Relaxed point defects in TmCuW2O8 (P2/c)

Each is one defect in a periodic cell, named by the atoms that it adds and removes. Nearby atoms may have rearranged, and its site needn't be the most stable one. Unless it was free, the lattice is the bulk crystal's, which may come from another functional.

One interstitial Al atom (AlCu8O64Tm8W16, charge +2, atomic moments summing to 1 μB), loosely relaxed in HSE06:
97
Lattice="0.5577 5.8457 9.8354 -0.5577 5.8457 -9.8354 -9.9564 5.8457 0.0703" pbc="T T T"
Tm -1.727 6.951 -7.309
Cu -9.133 10.459 -7.27
O -0.889 5.07 -6.265
O -5.865 10.94 -6.23
O -3.406 6.523 -5.982
O -7.99 9.186 -6.014
O -2.984 9.154 -6.038
O -5.601 8.086 -5.851
O -8.378 12.337 -5.91
O -0.591 8.085 -5.849
W -1.562 3.893 -5.103
W -6.506 9.773 -5.048
W -4.019 7.683 -4.759
W -8.959 13.515 -4.697
O -9.915 9.344 -3.975
O -4.903 9.386 -3.997
O -2.205 4.968 -3.831
O -7.499 8.225 -3.788
O -2.511 8.195 -3.809
O -7.163 10.861 -3.792
O -4.731 6.581 -3.549
O -9.707 12.429 -3.483
Tm -8.944 10.576 -2.573
Tm -3.904 4.743 -2.458
Tm -3.895 10.581 -2.483
Cu -6.381 7.115 -2.384
Cu -1.392 7.105 -2.429
Cu -6.379 12.834 -2.337
O -3.05 6.57 -1.287
O -3.085 12.412 -1.317
O -8.059 6.691 -1.242
O -0.226 8.375 -1.195
O -5.561 5.109 -1.07
O -5.191 8.384 -1.097
O -5.568 10.98 -1.125
O -0.291 2.446 -1.03
O -2.874 3.549 -0.978
O -0.544 10.999 -1.028
O -8.111 12.362 -1.042
O -0.288 5.081 -0.941
O -2.806 9.455 -0.939
O -7.875 9.628 -0.866
O -7.8 15.303 -0.927
W -3.773 13.569 -0.155
W -3.696 7.74 -0.125
W -8.733 13.806 -0.087
W -8.723 7.835 -0.038
W -6.068 9.819 0.139
W -1.269 9.869 0.126
W -1.352 3.919 0.198
W -6.167 4.015 0.203
Al -8.727 10.988 0.272
O -2.119 8.121 0.904
O -7.015 8.204 0.898
O -2.178 2.247 0.952
O -7.127 14.064 1.002
O -4.682 3.504 1.121
O -4.476 6.761 1.117
O -4.624 9.466 1.132
O -9.469 9.56 1.133
O -4.463 12.511 1.114
O -7.066 10.996 1.193
O -9.344 12.479 1.154
O -9.713 15.082 1.17
O -9.363 6.809 1.257
O -1.927 10.968 1.344
O -6.932 5.14 1.358
O -1.979 5.108 1.352
Tm -1.125 6.921 2.455
Tm -6.203 6.959 2.537
Tm -6.132 12.797 2.494
Cu -3.593 4.597 2.578
Cu -3.584 10.513 2.583
Cu -8.476 10.504 3.066
O -0.366 5.103 3.625
O -5.342 10.907 3.611
O -2.794 6.52 3.81
O -7.363 9.06 3.805
O -2.466 9.171 3.751
O -7.808 12.373 3.844
O -0.046 8.09 3.916
O -5.008 8.065 3.977
W -0.962 3.894 4.794
W -5.914 9.726 4.821
W -3.432 7.641 5.041
W -8.424 13.538 5.077
O -4.321 9.37 5.845
O -9.274 9.395 5.901
O -1.925 8.175 5.965
O -6.635 10.803 6.04
O -1.612 4.97 6.058
O -6.882 8.152 6.066
O -4.13 6.533 6.241
O -9.137 12.433 6.288
Cu -0.832 7.115 7.402
Tm -8.326 10.673 7.411
O -4.724 8.281 8.769

One interstitial Al atom (AlCu8O64Tm8W16, charge +1, atomic moments summing to 2 μB), loosely relaxed in HSE06:
97
Lattice="0.5577 5.8457 9.8354 -0.5577 5.8457 -9.8354 -9.9564 5.8457 0.0703" pbc="T T T"
Tm -1.747 6.943 -7.309
Cu -9.133 10.475 -7.27
O -0.887 5.067 -6.258
O -5.88 10.929 -6.238
O -2.987 9.132 -6.056
O -3.423 6.501 -5.991
O -8.022 9.181 -6.014
O -5.627 8.06 -5.877
O -0.593 8.069 -5.85
O -8.36 12.348 -5.921
W -1.566 3.886 -5.1
W -6.526 9.754 -5.067
W -4.047 7.669 -4.786
W -8.957 13.51 -4.701
O -9.917 9.333 -3.968
O -4.919 9.377 -4.022
O -2.195 4.963 -3.82
O -7.496 8.193 -3.801
O -2.535 8.182 -3.825
O -7.199 10.83 -3.81
O -4.748 6.575 -3.564
O -9.723 12.433 -3.489
Tm -8.971 10.582 -2.56
Tm -3.916 10.519 -2.462
Tm -3.893 4.784 -2.444
Cu -6.374 7.122 -2.356
Cu -1.406 7.11 -2.414
Cu -6.397 12.805 -2.331
O -3.043 6.591 -1.273
O -3.095 12.395 -1.325
O -8.075 6.691 -1.249
O -0.216 8.401 -1.201
O -5.616 11.006 -1.19
O -5.567 5.107 -1.072
O -5.107 8.385 -1.147
O -8.13 12.376 -1.062
O -0.311 2.462 -1.023
O -2.883 3.548 -0.982
O -0.538 11.023 -1.017
O -0.305 5.103 -0.915
O -2.769 9.453 -0.931
O -7.947 9.641 -0.858
O -7.795 15.31 -0.925
W -3.781 13.555 -0.167
W -3.693 7.741 -0.057
W -8.732 13.803 -0.084
W -8.729 7.834 -0.035
W -6.066 9.79 0.05
W -1.255 9.876 0.131
W -1.359 3.913 0.196
W -6.169 4.013 0.205
Al -8.717 10.972 0.299
O -2.186 2.238 0.946
O -2.086 8.113 0.926
O -7.052 8.185 0.896
O -7.124 14.058 1
O -4.68 3.501 1.112
O -4.457 6.67 1.129
O -4.602 9.301 1.126
O -4.457 12.496 1.102
O -9.502 9.549 1.156
O -7.106 11.016 1.201
O -9.36 12.488 1.151
O -9.693 15.103 1.17
O -9.39 6.806 1.253
O -6.932 5.144 1.358
O -1.981 5.091 1.37
O -1.929 10.963 1.354
Tm -6.163 12.688 2.442
Tm -1.123 6.891 2.468
Tm -6.176 6.985 2.512
Cu -3.617 10.443 2.524
Cu -3.605 4.582 2.577
Cu -8.484 10.456 2.981
O -0.359 5.076 3.637
O -5.337 10.88 3.635
O -2.795 6.523 3.823
O -7.37 9.067 3.838
O -2.478 9.177 3.772
O -7.823 12.358 3.847
O -0.058 8.082 3.92
O -5.017 8.05 4.01
W -0.975 3.873 4.803
W -5.913 9.715 4.853
W -3.434 7.633 5.065
W -8.429 13.522 5.078
O -9.287 9.385 5.904
O -4.318 9.362 5.879
O -1.922 8.166 5.978
O -1.636 4.949 6.058
O -6.889 8.137 6.088
O -6.64 10.798 6.065
O -4.121 6.504 6.246
O -9.148 12.42 6.29
Cu -0.831 7.109 7.415
Tm -8.34 10.661 7.422
O -4.731 8.273 8.769

One interstitial Zn atom (Cu8O64Tm8W16Zn, charge +2), relaxed in r2SCAN:
97
Lattice="0.5577 5.8457 9.8354 -0.5577 5.8457 -9.8354 -9.9564 5.8457 0.0703" pbc="T T T"
Tm -1.853 7.075 -7.325
Zn -9.126 11.244 -7.328
O -0.836 5.188 -6.252
O -5.737 10.984 -6.226
O -2.957 9.15 -6.132
O -8.223 12.478 -6.056
O -3.441 6.514 -5.974
O -0.555 8.096 -5.915
O -7.969 9.35 -5.906
O -5.604 8.138 -5.826
W -1.52 4.003 -5.053
W -6.409 9.858 -5.013
W -8.918 13.591 -4.755
W -4.008 7.701 -4.74
O -4.825 9.44 -3.959
O -2.446 8.177 -3.852
O -9.868 9.439 -3.917
O -2.162 5.105 -3.798
O -7.466 8.266 -3.671
O -7.066 10.951 -3.744
O -9.624 12.431 -3.58
O -4.754 6.63 -3.51
Cu -1.326 7.017 -2.523
Tm -3.871 4.814 -2.436
Tm -8.779 10.599 -2.419
Tm -3.863 10.681 -2.441
Cu -6.331 12.941 -2.433
Cu -6.394 7.013 -2.336
O -2.974 6.632 -1.365
O -3.036 12.499 -1.35
O -7.959 12.448 -1.326
O -8.065 6.587 -1.224
O -0.251 8.283 -1.206
O -0.278 2.426 -1.128
O -5.578 5.132 -1.084
O -0.532 5.118 -1.149
O -0.671 10.969 -1.146
O -2.837 3.624 -0.967
O -5.273 8.186 -1.024
O -5.529 10.866 -1.016
O -7.817 9.393 -0.871
O -2.896 9.445 -0.923
O -7.804 15.289 -0.902
W -8.716 13.608 -0.188
W -3.712 7.71 -0.136
W -8.76 7.756 -0.051
W -3.751 13.632 -0.148
W -1.224 4.01 0.091
W -1.314 9.874 0.133
W -6.2 4.017 0.176
W -6.221 9.768 0.217
O -2.149 2.337 0.904
O -2.108 8.151 0.943
O -7.164 8.103 1.035
O -7.128 14.026 1.03
O -4.694 3.51 1.121
O -4.28 6.534 1.108
O -4.383 12.518 1.112
O -9.369 12.576 1.14
O -9.697 15.239 1.085
O -4.76 9.171 1.247
O -9.69 9.322 1.157
O -1.923 5.119 1.321
O -9.465 6.651 1.251
O -1.993 10.993 1.347
O -6.895 5.195 1.375
O -6.931 10.924 1.404
Cu -3.551 4.589 2.461
Tm -1.134 6.891 2.459
Tm -5.883 7.068 2.452
Cu -8.561 10.431 2.518
Cu -3.612 10.432 2.505
Tm -6.048 12.738 2.501
Cu -8.58 14.726 2.519
O -0.24 5.072 3.552
O -5.245 10.961 3.636
O -2.792 6.641 3.849
O -2.461 9.325 3.824
O -0.028 8.164 3.922
O -7.428 9.306 3.864
O -7.749 12.537 3.907
O -5.01 8.174 4.047
W -0.942 3.911 4.739
W -5.939 9.843 4.862
W -3.411 7.772 5.102
W -8.399 13.593 5.215
O -9.299 9.388 5.894
O -4.32 9.463 5.914
O -1.64 5.009 5.969
O -1.876 8.28 6.032
O -6.878 8.25 6.077
O -6.634 10.941 6.107
O -4.136 6.651 6.31
O -9.167 12.445 6.359
Cu -0.83 7.09 7.406
Tm -8.35 10.601 7.448
O -4.719 8.308 8.75

One interstitial Zn atom (Cu8O64Tm8W16Zn), loosely relaxed in r2SCAN:
97
Lattice="0.5577 5.8457 9.8354 -0.5577 5.8457 -9.8354 -9.9564 5.8457 0.0703" pbc="T T T"
O -5.302 9.212 -8.678
Tm -1.654 6.995 -7.415
Cu -9.169 10.527 -7.351
O -0.869 5.123 -6.291
O -5.807 10.987 -6.27
O -3.369 6.659 -6.054
O -3.071 9.31 -6.058
O -8.052 9.368 -5.97
O -8.379 12.396 -5.982
O -0.64 8.128 -5.859
O -5.657 8.152 -5.855
W -1.574 3.979 -5.098
W -6.521 9.886 -5.046
W -4.05 7.766 -4.811
W -8.989 13.529 -4.716
O -4.926 9.461 -3.994
O -2.259 5.086 -3.861
O -9.93 9.48 -3.91
O -2.556 8.305 -3.792
O -7.157 11.032 -3.808
O -7.496 8.389 -3.687
O -4.768 6.635 -3.594
O -9.765 12.441 -3.498
Tm -3.927 4.839 -2.474
Cu -6.392 7.087 -2.474
Cu -1.421 7.092 -2.47
Tm -3.84 10.562 -2.48
Tm -8.825 10.632 -2.438
Cu -6.382 12.807 -2.419
O -3.063 12.417 -1.371
O -7.984 6.612 -1.331
O -3.019 6.593 -1.338
O -5.629 10.898 -1.261
O -8.071 12.448 -1.276
O -0.303 8.291 -1.164
O -0.348 2.328 -1.129
O -5.566 5.041 -1.054
O -0.584 5.005 -1.135
O -5.238 8.232 -1.13
O -0.598 10.951 -1.094
O -5.345 14.021 -1.075
O -2.949 3.55 -1.002
O -7.921 9.44 -0.871
O -2.857 9.415 -0.923
O -7.847 15.275 -0.891
W -3.816 13.506 -0.158
W -8.768 7.697 -0.112
W -3.745 7.7 -0.102
W -8.762 13.629 -0.105
W -1.383 3.914 0.048
W -6.157 9.735 0.034
W -1.272 9.823 0.139
W -6.239 3.943 0.198
O -2.225 2.241 0.907
O -2.158 8.106 0.947
O -7.167 8.138 0.955
O -7.173 13.971 1.019
O -4.431 6.578 1.137
O -4.708 9.232 1.12
O -4.408 12.353 1.083
O -9.37 6.552 1.15
O -9.83 9.166 1.181
O -9.42 12.414 1.159
O -9.735 15.094 1.192
O -1.975 5.076 1.284
O -6.824 10.984 1.254
O -1.968 10.953 1.35
O -6.937 5.098 1.385
Zn -8.7 10.637 1.584
Cu -3.617 4.67 2.43
Cu -3.62 10.45 2.441
Tm -6.055 12.77 2.442
Tm -6.147 6.996 2.484
Tm -1.121 6.979 2.476
O -0.32 5.151 3.586
O -5.236 10.902 3.612
O -2.783 6.555 3.814
O -7.374 9.125 3.789
O -2.493 9.251 3.753
O -0.062 8.159 3.95
Cu -8.317 10.772 3.9
O -7.712 12.579 3.875
O -5.018 8.083 3.998
W -1.022 3.938 4.797
W -5.896 9.749 4.83
W -3.419 7.683 5.061
W -8.427 13.708 5.149
O -9.259 9.434 5.884
O -4.31 9.394 5.888
O -1.906 8.224 5.997
O -1.54 5.103 6.093
O -6.899 8.173 6.059
O -6.592 10.854 6.096
O -4.134 6.566 6.264
O -9.088 12.482 6.303
Cu -0.832 6.997 7.323
Tm -8.321 10.626 7.448

One interstitial Zn atom (Cu8O64Tm8W16Zn, charge +1, atomic moments summing to 1 μB), loosely relaxed in r2SCAN:
97
Lattice="0.5577 5.8457 9.8354 -0.5577 5.8457 -9.8354 -9.9564 5.8457 0.0703" pbc="T T T"
O -5.308 9.198 -8.668
Tm -1.65 6.97 -7.427
Cu -9.169 10.512 -7.349
O -0.868 5.113 -6.294
O -5.805 10.983 -6.267
O -3.367 6.667 -6.049
O -3.07 9.333 -6.05
O -8.049 9.363 -5.962
O -8.385 12.4 -5.978
O -0.652 8.125 -5.861
O -5.65 8.148 -5.843
W -1.577 3.977 -5.095
W -6.514 9.886 -5.04
W -4.046 7.76 -4.803
W -8.994 13.526 -4.714
O -4.919 9.459 -3.986
O -2.254 5.086 -3.857
O -9.924 9.472 -3.912
O -2.53 8.303 -3.813
O -7.165 11.023 -3.806
O -7.499 8.379 -3.691
O -4.762 6.637 -3.587
O -9.761 12.45 -3.495
Tm -3.925 4.836 -2.467
Cu -6.388 7.089 -2.465
Cu -1.428 7.089 -2.468
Tm -3.858 10.578 -2.464
Tm -8.825 10.626 -2.428
Cu -6.384 12.814 -2.42
O -3.048 12.428 -1.378
O -7.998 6.615 -1.337
O -3.033 6.6 -1.338
O -8.07 12.46 -1.276
O -0.305 8.274 -1.162
O -5.634 10.918 -1.245
O -0.346 2.346 -1.123
O -5.576 5.035 -1.054
O -0.596 5.021 -1.126
O -5.246 8.231 -1.117
O -0.594 10.937 -1.107
O -5.336 14.024 -1.072
O -2.939 3.557 -0.988
O -2.862 9.415 -0.928
O -7.944 9.459 -0.856
O -7.855 15.266 -0.89
W -3.807 13.504 -0.158
W -8.753 7.712 -0.118
W -3.761 7.698 -0.091
W -8.768 13.626 -0.106
W -1.375 3.922 0.049
W -6.145 9.747 0.047
W -1.276 9.819 0.125
W -6.238 3.936 0.201
O -2.22 2.243 0.911
O -2.162 8.106 0.939
O -7.171 8.132 0.96
O -7.181 13.968 1.013
O -9.367 6.563 1.137
O -4.432 6.566 1.135
O -4.7 9.212 1.143
O -4.399 12.342 1.073
O -9.824 9.177 1.19
O -9.42 12.414 1.159
O -9.743 15.084 1.187
O -1.971 5.076 1.287
O -1.965 10.945 1.34
O -6.854 10.981 1.315
O -6.936 5.085 1.389
Zn -8.701 10.641 1.565
Cu -3.617 4.669 2.43
Cu -3.614 10.447 2.432
Tm -6.04 12.776 2.43
Tm -6.15 6.988 2.479
Tm -1.13 7.002 2.467
O -0.298 5.127 3.554
O -5.224 10.898 3.613
O -2.775 6.551 3.815
O -7.381 9.125 3.791
O -2.49 9.245 3.751
Cu -8.299 10.768 3.924
O -7.718 12.587 3.865
O -5.021 8.08 3.999
O -0.06 8.157 3.955
W -1.01 3.944 4.768
W -5.89 9.754 4.823
W -3.418 7.682 5.056
W -8.422 13.71 5.146
O -9.271 9.446 5.875
O -4.317 9.395 5.884
O -1.566 5.085 6.048
O -1.908 8.226 5.996
O -6.908 8.178 6.061
O -6.596 10.863 6.07
O -4.139 6.575 6.264
O -9.098 12.493 6.292
Cu -0.827 7.01 7.324
Tm -8.304 10.632 7.445

One interstitial Zn atom (Cu8O64Tm8W16Zn, charge +2), loosely relaxed in HSE06:
97
Lattice="0.5577 5.8457 9.8354 -0.5577 5.8457 -9.8354 -9.9564 5.8457 0.0703" pbc="T T T"
Tm -1.854 7.084 -7.324
Zn -9.128 11.246 -7.33
O -0.835 5.171 -6.258
O -5.772 11.006 -6.196
O -2.936 9.134 -6.125
O -8.228 12.491 -6.069
O -3.446 6.538 -5.978
O -0.551 8.098 -5.91
O -7.983 9.38 -5.893
O -5.608 8.153 -5.821
W -1.522 3.998 -5.061
W -6.419 9.861 -5.014
W -8.916 13.589 -4.766
W -4.012 7.71 -4.746
O -4.832 9.44 -3.969
O -2.463 8.19 -3.87
O -9.884 9.43 -3.917
O -2.167 5.089 -3.816
O -7.49 8.286 -3.686
O -7.063 10.93 -3.737
O -9.583 12.41 -3.615
O -4.721 6.621 -3.536
Cu -1.321 7.048 -2.522
Tm -3.869 4.814 -2.436
Tm -8.779 10.587 -2.418
Tm -3.863 10.673 -2.441
Cu -6.331 12.967 -2.424
Cu -6.4 7.043 -2.337
O -3.006 6.625 -1.34
O -7.997 12.426 -1.298
O -3.069 12.483 -1.329
O -0.534 5.09 -1.151
O -8.104 6.566 -1.19
O -0.227 8.306 -1.192
O -0.672 10.946 -1.15
O -0.265 2.433 -1.11
O -5.569 5.111 -1.064
O -2.83 3.616 -0.964
O -5.255 8.202 -1.008
O -5.526 10.842 -1.014
O -7.816 9.381 -0.862
O -2.888 9.445 -0.913
O -7.789 15.28 -0.899
W -8.708 13.613 -0.183
W -3.707 7.72 -0.131
W -3.746 13.631 -0.145
W -8.761 7.755 -0.042
W -1.226 4.007 0.088
W -1.303 9.875 0.133
W -6.198 4.01 0.184
W -6.223 9.763 0.214
O -2.154 2.343 0.9
O -2.105 8.164 0.94
O -7.168 8.103 1.029
O -7.119 14.013 1.01
O -4.704 3.494 1.116
O -4.274 6.556 1.109
O -9.706 9.307 1.145
O -4.377 12.533 1.112
O -9.38 12.607 1.139
O -9.684 15.264 1.074
O -4.78 9.153 1.239
O -1.894 5.139 1.291
O -9.461 6.664 1.261
O -1.958 11.015 1.316
O -6.895 5.177 1.38
O -6.894 10.936 1.381
Tm -5.881 7.077 2.45
Cu -3.547 4.568 2.472
Tm -1.139 6.893 2.463
Cu -8.561 10.413 2.517
Cu -3.614 10.412 2.494
Tm -6.042 12.739 2.499
Cu -8.578 14.712 2.518
O -0.276 5.084 3.576
O -5.275 10.981 3.666
O -2.451 9.314 3.831
O -2.797 6.661 3.85
O -0.04 8.152 3.945
O -7.41 9.29 3.875
O -7.743 12.573 3.9
O -5.006 8.181 4.051
W -0.94 3.907 4.742
W -5.936 9.84 4.864
W -3.416 7.773 5.102
W -8.408 13.599 5.21
O -9.299 9.377 5.883
O -4.327 9.455 5.913
O -1.643 4.984 5.968
O -1.894 8.299 6.015
O -6.892 8.257 6.059
O -6.634 10.915 6.107
O -4.104 6.635 6.29
O -9.13 12.423 6.33
Cu -0.833 7.116 7.398
Tm -8.349 10.588 7.447
O -4.705 8.322 8.771

One interstitial Zn atom (Cu8O64Tm8W16Zn, charge +1, atomic moments summing to 1 μB), loosely relaxed in HSE06:
97
Lattice="0.5577 5.8457 9.8354 -0.5577 5.8457 -9.8354 -9.9564 5.8457 0.0703" pbc="T T T"
O -5.324 9.184 -8.68
Tm -1.647 6.977 -7.427
Cu -9.167 10.483 -7.355
O -0.894 5.13 -6.268
O -5.835 11.003 -6.248
O -3.364 6.689 -6.053
O -3.053 9.324 -6.048
O -8.371 12.428 -5.977
O -0.641 8.129 -5.859
O -8.035 9.352 -5.948
O -5.644 8.156 -5.842
W -1.573 3.974 -5.095
W -6.508 9.884 -5.048
W -4.047 7.761 -4.808
W -8.992 13.531 -4.719
O -4.92 9.454 -3.992
O -2.254 5.057 -3.856
O -9.926 9.461 -3.92
O -2.539 8.304 -3.843
O -7.161 10.999 -3.813
O -7.516 8.387 -3.703
O -4.728 6.62 -3.613
O -9.723 12.432 -3.526
Tm -3.924 4.837 -2.465
Cu -6.382 7.125 -2.453
Cu -1.437 7.112 -2.479
Tm -3.861 10.572 -2.465
Tm -8.819 10.614 -2.437
Cu -6.377 12.844 -2.422
O -3.078 12.413 -1.356
O -8.041 6.604 -1.322
O -3.067 6.591 -1.31
O -8.107 12.447 -1.251
O -5.652 10.901 -1.238
O -0.342 2.373 -1.096
O -5.583 5.003 -1.058
O -0.599 5.001 -1.137
O -5.221 8.252 -1.104
O -0.299 8.275 -1.137
O -0.587 10.912 -1.101
O -5.321 14.034 -1.054
O -2.937 3.557 -0.976
O -2.856 9.416 -0.916
O -7.86 15.253 -0.882
O -7.978 9.475 -0.824
W -3.802 13.509 -0.154
W -8.751 7.722 -0.122
W -3.759 7.697 -0.072
W -8.769 13.624 -0.103
W -1.368 3.926 0.048
W -6.134 9.741 0.045
W -1.281 9.82 0.125
W -6.241 3.928 0.203
O -2.222 2.254 0.908
O -7.175 8.134 0.945
O -2.165 8.11 0.937
O -7.186 13.969 1.006
O -9.372 6.599 1.13
O -4.431 6.558 1.125
O -4.397 12.357 1.065
O -9.838 9.184 1.202
O -4.71 9.167 1.156
O -9.418 12.429 1.158
O -9.763 15.06 1.181
O -1.934 5.106 1.254
O -6.847 10.978 1.348
O -1.933 10.963 1.319
O -6.903 5.103 1.362
Zn -8.677 10.637 1.501
Cu -3.616 4.643 2.415
Cu -3.624 10.408 2.428
Tm -6.04 12.757 2.423
Tm -6.139 7.012 2.476
Tm -1.127 7.01 2.469
O -0.315 5.126 3.551
O -5.248 10.926 3.667
O -2.769 6.575 3.816
O -7.366 9.131 3.796
O -2.472 9.23 3.764
O -7.724 12.609 3.852
O -5.019 8.086 4.014
O -0.054 8.162 3.962
Cu -8.306 10.783 3.954
W -1.004 3.944 4.751
W -5.892 9.752 4.833
W -3.416 7.684 5.056
W -8.421 13.704 5.141
O -9.291 9.435 5.878
O -4.323 9.385 5.887
O -1.584 5.054 6.021
O -1.919 8.238 5.983
O -6.926 8.197 6.052
O -6.603 10.84 6.078
O -4.094 6.552 6.24
O -9.071 12.474 6.264
Cu -0.83 7.053 7.332
Tm -8.304 10.622 7.441

One interstitial Cl atom (ClCu8O64Tm8W16, charge -1), loosely relaxed in r2SCAN:
97
Lattice="0.5577 5.8457 9.8354 -0.5577 5.8457 -9.8354 -9.9564 5.8457 0.0703" pbc="T T T"
O -5.298 9.102 -8.543
Tm -1.561 6.909 -7.386
Cu -9.021 10.432 -7.374
O -0.727 5.009 -6.38
O -3.304 6.701 -6.058
O -5.841 10.906 -6.137
O -8.023 9.245 -5.965
O -3.064 9.336 -5.948
O -8.33 12.518 -5.924
O -5.607 8.114 -5.773
O -0.706 8.052 -5.669
W -1.487 3.881 -5.202
W -6.57 9.788 -4.915
W -3.99 7.739 -4.763
W -8.979 13.589 -4.63
O -2.309 5.082 -4.202
O -9.905 9.376 -3.96
O -4.944 9.406 -3.9
O -7.452 8.183 -3.76
O -2.535 8.284 -3.705
O -7.298 10.848 -3.671
O -4.661 6.568 -3.574
O -9.697 12.44 -3.434
Tm -3.612 4.786 -2.475
Cu -6.262 7.041 -2.477
Cu -1.386 7.077 -2.396
Tm -3.908 10.542 -2.398
Cu -6.407 12.837 -2.333
Tm -9.115 10.601 -2.245
O -1.432 4.732 -1.885
O -7.872 6.523 -1.362
O -3.065 6.676 -1.325
O -3.002 12.354 -1.307
O -0.517 10.916 -1.167
O -8.017 12.434 -1.192
O -5.407 4.911 -1.055
O -0.26 8.22 -1.068
O -5.211 8.298 -1.11
O -0.16 2.431 -1.006
O -5.563 10.951 -1.041
O -3.081 3.449 -0.861
O -7.753 9.338 -0.897
O -2.813 9.443 -0.916
O -5.315 13.883 -0.916
O -7.77 15.212 -0.839
O -9.775 10.823 -0.199
W -1.314 3.996 -0.097
W -8.569 7.606 -0.116
W -3.732 7.78 -0.082
W -3.708 13.453 -0.068
W -8.722 13.555 0.032
W -1.18 9.827 0.111
W -6.139 3.864 0.19
W -6.208 9.806 0.182
O -2.066 2.249 0.916
O -2.099 8.147 0.947
O -7.012 8.015 0.973
O -9.276 6.453 1.074
O -4.683 9.294 1.149
O -7.131 13.94 1.081
O -9.627 15.195 1.144
O -2.017 5.051 1.223
O -4.348 6.634 1.168
O -4.269 12.314 1.24
O -1.873 10.959 1.328
O -6.829 5.05 1.381
O -6.863 10.958 1.395
O -9.362 12.587 1.415
Cl -9.543 9.122 1.786
Cu -3.541 10.499 2.434
Cu -3.607 4.513 2.471
Tm -1.282 6.881 2.502
Tm -5.963 12.816 2.497
Tm -6.037 6.844 2.555
Cu -8.498 10.953 2.692
O -5.174 10.932 3.643
O -0.347 5.157 3.72
O -2.414 9.085 3.671
O -2.89 6.49 3.915
O -0.033 8.001 3.915
O -7.684 12.407 3.867
O -7.433 9.321 3.973
O -5.061 8.093 4.057
W -0.998 3.956 4.881
W -5.886 9.814 4.852
W -3.458 7.687 5.143
W -8.408 13.53 5.102
O -4.276 9.401 5.92
O -1.914 8.217 6.035
O -9.316 9.435 5.992
O -1.631 5.084 6.149
O -6.51 10.944 6.11
O -6.93 8.269 6.207
O -9.09 12.391 6.322
O -4.194 6.585 6.36
Cu -0.863 6.834 7.242
Tm -8.177 10.523 7.443

One interstitial Cl atom (ClCu8O64Tm8W16, charge +1), loosely relaxed in r2SCAN:
97
Lattice="0.5577 5.8457 9.8354 -0.5577 5.8457 -9.8354 -9.9564 5.8457 0.0703" pbc="T T T"
O -5.188 9.071 -8.671
Tm -1.738 6.967 -7.285
Cu -9.438 9.97 -7.054
O -0.894 5.186 -6.188
O -5.737 11.001 -6.151
O -3.418 6.622 -5.972
O -3.023 9.281 -6.038
O -0.601 8.162 -5.869
O -8 9.336 -5.927
O -8.211 12.551 -5.872
O -5.613 8.174 -5.792
W -1.556 3.975 -5.017
W -6.49 9.867 -4.981
W -4.013 7.771 -4.718
W -8.965 13.655 -4.7
O -9.878 9.431 -3.926
O -4.904 9.448 -3.904
O -2.153 5.118 -3.766
O -2.496 8.3 -3.773
O -7.477 8.285 -3.729
O -7.141 10.985 -3.718
O -4.718 6.634 -3.518
O -9.691 12.507 -3.519
Tm -3.852 4.774 -2.471
Cu -1.405 7.08 -2.479
Cu -6.355 12.795 -2.484
Cu -6.383 7.097 -2.44
Tm -3.828 10.625 -2.448
Tm -8.907 10.664 -2.444
O -3.062 6.601 -1.357
O -0.273 2.561 -1.278
O -8.049 6.718 -1.346
O -7.982 12.436 -1.321
O -2.911 12.424 -1.344
O -0.654 5.183 -1.153
O -5.587 4.934 -1.143
O -0.295 8.156 -1.085
O -5.29 8.261 -1.089
O -5.492 10.943 -1.059
O -5.229 13.941 -1.087
O -0.468 10.815 -1.027
O -2.878 3.563 -0.938
O -2.845 9.415 -0.927
O -7.801 9.531 -0.946
O -7.83 15.207 -0.832
W -8.746 7.937 -0.217
W -3.79 7.697 -0.134
W -8.745 13.468 -0.061
W -3.63 13.492 -0.082
W -6.089 3.67 0.025
W -1.284 4.057 0.097
W -1.265 9.723 0.148
W -6.178 9.838 0.187
O -2.073 2.279 0.923
O -9.624 6.836 1.039
O -2.23 8.07 0.958
O -7.165 8.207 0.97
O -7.127 13.854 1.003
O -4.448 6.551 1.073
O -9.695 9.419 1.073
O -9.342 12.27 1.15
O -4.265 12.326 1.132
O -4.71 9.249 1.167
O -2.011 5.128 1.337
Cl -8.132 5.603 1.303
O -9.834 14.838 1.292
O -1.883 10.895 1.365
O -6.859 10.976 1.395
O -6.487 4.822 1.464
Tm -1.054 6.982 2.414
Cu -3.634 4.609 2.46
Tm -6.056 6.971 2.479
Cu -3.573 10.479 2.454
Cu -8.551 10.565 2.466
Tm -5.973 12.797 2.506
O -0.255 5.128 3.547
O -5.21 10.959 3.608
O -2.767 6.681 3.792
O -2.492 9.335 3.817
O -7.478 9.385 3.875
O -7.714 12.521 3.854
O -0.065 8.122 3.985
O -5.071 8.151 4.005
W -0.963 4.011 4.761
W -5.951 9.866 4.828
W -3.454 7.758 5.048
W -8.403 13.576 5.135
O -4.351 9.44 5.89
O -9.346 9.49 5.945
O -1.63 5.144 5.987
O -1.95 8.3 6.039
O -6.566 11.028 6.063
O -6.938 8.381 6.152
O -4.13 6.606 6.258
O -9.124 12.429 6.32
Cu -0.811 7.086 7.306
Tm -8.221 10.598 7.43
